Relaxed crystal structures

CuSbS3 (P21/c), relaxed in HSE06+D3:
{"group": "P2_1/c", "cell": {"a": 6.365, "b": 9.722, "c": 6.593, "beta": 93.56}, "sites": [["Cu", "4e", -0.0416, 0.6817, 0.638], ["Sb", "4e", 0.5405, 0.3753, 0.2355], ["S", "4e", 0.359, 0.3173, 0.8992], ["S", "4e", 0.1706, 0.5012, 0.202], ["S", "4e", 0.1562, 0.6815, 0.3675]]}

HgSnS3 (P21/m), relaxed in HSE06+D3:
{"group": "P2_1/m", "cell": {"a": 6.796, "b": 3.779, "c": 8.869, "beta": 94.12}, "sites": [["Hg", "2e", 0.1326, 0.25, 0.3152], ["Sn", "2e", 0.3998, 0.25, 0.8336], ["S", "2e", 0.0973, 0.25, 0.6601], ["S", "2e", 0.4862, 0.25, 0.3332], ["S", "2e", 0.7239, 0.25, -0.0041]]}

HgSnS3 (Cmc21), relaxed in HSE06+D3:
{"group": "Cmc2_1", "cell": {"a": 3.797, "b": 17.492, "c": 6.591}, "sites": [["Sn", "4a", 0, 0.1727, 0], ["Hg", "4a", 0, 0.4094, 0.0135], ["S", "4a", 0, 0.0697, 0.7437], ["S", "4a", 0, 0.2435, 0.3657], ["S", "4a", 0, 0.4063, 0.6506]]}
